Relaxed surfaces of GeSe2 (P21/c)

Miller indices refer to the conventional cell with roughly a = 7.1 Å, b = 17.1 Å, c = 12.2 Å, beta = 91.1°. A slab's termination, or an adsorbate's site, needn't be the most stable one. Unless it was free, the lattice is the bulk crystal's, which may come from another functional.

A (001) slab (16 Ge and 32 Se atoms), relaxed in r2SCAN+rVV10:
48
Lattice="6.939 0 0 0 16.7292 0 0 0 23.3385" pbc="T T F"
Se 5.528 1.997 6.95
Se 4.134 5.466 6.859
Se 0.69 5.61 6.853
Se 2.064 8.906 7.087
Se 1.363 12.664 7.13
Se 4.859 14.969 7.06
Se 1.437 16.383 8.011
Ge 6.038 0.008 8.124
Se 4.898 11.285 8.081
Ge 2.56 10.923 8.22
Ge 2.386 5.155 8.412
Ge 5.861 5.852 8.386
Ge 4.87 13.496 8.894
Ge 1.388 14.204 8.912
Ge 4.678 2.553 9.091
Se 2.346 2.944 9.242
Ge 1.228 8.375 9.244
Se 5.827 8.003 9.371
Se 5.924 4.284 10.132
Se 5.166 0.557 10.269
Se 2.394 6.582 10.288
Se 1.736 10.38 10.382
Se 3.113 13.787 10.442
Se 6.556 13.974 10.451
Se 0.591 2.755 12.888
Se 4.034 2.942 12.897
Se 5.412 6.349 12.957
Se 4.754 10.147 13.051
Se 1.981 16.172 13.07
Se 1.224 12.445 13.207
Se 1.321 8.726 13.968
Ge 5.92 8.354 14.095
Se 4.802 13.785 14.097
Ge 2.47 14.176 14.248
Ge 5.76 2.525 14.427
Ge 2.277 3.234 14.444
Ge 4.762 11.574 14.927
Ge 1.286 10.877 14.952
Ge 4.588 5.806 15.119
Ge 1.11 16.721 15.214
Se 5.71 0.346 15.327
Se 2.249 5.444 15.257
Se 5.785 4.065 16.209
Se 2.288 1.761 16.279
Se 5.083 7.823 16.251
Se 1.62 14.732 16.389
Se 6.458 11.12 16.486
Se 3.013 11.263 16.479

A (001) slab (32 Ge and 64 Se atoms), relaxed in r2SCAN+rVV10 with the first 48 atoms held:
96
Lattice="6.939 0 0 0 16.7292 0 0 0 34.7911" pbc="T T F"
Se 0.608 2.609 12.676
Se 3.994 2.85 12.705
Se 5.419 6.435 12.709
Se 4.816 10.201 12.901
Se 2.017 16.142 13.025
Se 1.195 12.459 13.209
Ge 5.932 8.379 13.936
Se 1.339 8.691 13.883
Se 4.81 13.799 14.119
Ge 5.751 2.462 14.183
Ge 2.247 3.191 14.249
Ge 2.473 14.163 14.248
Ge 4.571 5.798 14.817
Ge 4.796 11.556 14.816
Se 2.233 5.435 14.946
Ge 1.292 10.826 14.882
Ge 1.111 0.014 15.129
Se 5.704 0.326 15.182
Se 5.848 4.095 15.856
Se 5.026 7.778 16.039
Se 2.227 1.836 16.164
Se 6.435 10.973 16.389
Se 3.049 11.215 16.36
Se 1.624 14.799 16.355
Se 5.315 1.93 18.436
Se 3.89 5.514 18.431
Se 0.504 5.756 18.403
Se 4.712 14.893 18.627
Se 1.913 8.952 18.752
Se 1.091 12.634 18.935
Se 1.235 16.403 19.609
Ge 5.828 16.715 19.662
Se 4.706 11.294 19.845
Ge 5.647 5.903 19.91
Ge 2.143 5.173 19.975
Ge 2.368 10.931 19.974
Ge 4.466 2.567 20.543
Ge 4.692 13.538 20.542
Ge 1.188 14.267 20.608
Se 2.129 2.93 20.672
Se 5.6 8.038 20.908
Ge 1.007 8.35 20.855
Se 5.744 4.27 21.582
Se 4.922 0.587 21.766
Se 2.123 6.528 21.89
Se 1.52 10.294 22.082
Se 2.945 13.879 22.086
Se 6.331 14.121 22.115
Se 4.124 5.471 6.731
Se 0.68 5.619 6.724
Se 5.54 1.963 6.835
Se 2.082 8.914 7.019
Se 4.868 14.935 7.003
Se 1.371 12.66 7.095
Se 1.445 16.37 7.956
Ge 6.044 16.72 8.041
Se 4.905 11.274 8.067
Ge 2.565 10.917 8.182
Ge 2.374 5.152 8.281
Ge 5.851 5.848 8.258
Ge 4.873 13.491 8.862
Ge 1.391 14.199 8.878
Ge 4.667 2.545 8.96
Se 2.333 2.933 9.085
Se 5.812 7.999 9.245
Ge 1.216 8.364 9.158
Se 5.914 4.275 10
Se 5.143 0.561 10.167
Se 2.37 6.551 10.179
Se 1.712 10.355 10.329
Se 3.115 13.782 10.409
Se 6.557 13.986 10.416
Se 0.382 2.743 24.375
Se 3.824 2.947 24.382
Se 5.227 6.374 24.462
Se 4.569 10.178 24.612
Se 1.796 16.168 24.624
Se 1.025 12.454 24.791
Se 1.127 8.73 25.546
Ge 5.723 8.365 25.633
Se 4.606 13.797 25.706
Ge 2.272 14.184 25.832
Ge 5.548 2.531 25.914
Ge 2.066 3.238 25.929
Ge 1.088 10.881 26.533
Ge 4.565 11.577 26.511
Ge 4.374 5.812 26.609
Se 2.034 5.455 26.724
Ge 0.895 0.009 26.75
Se 5.494 0.359 26.836
Se 5.568 4.069 27.696
Se 2.071 1.794 27.788
Se 4.857 7.815 27.772
Se 1.399 14.766 27.957
Se 6.259 11.11 28.067
Se 2.815 11.258 28.06
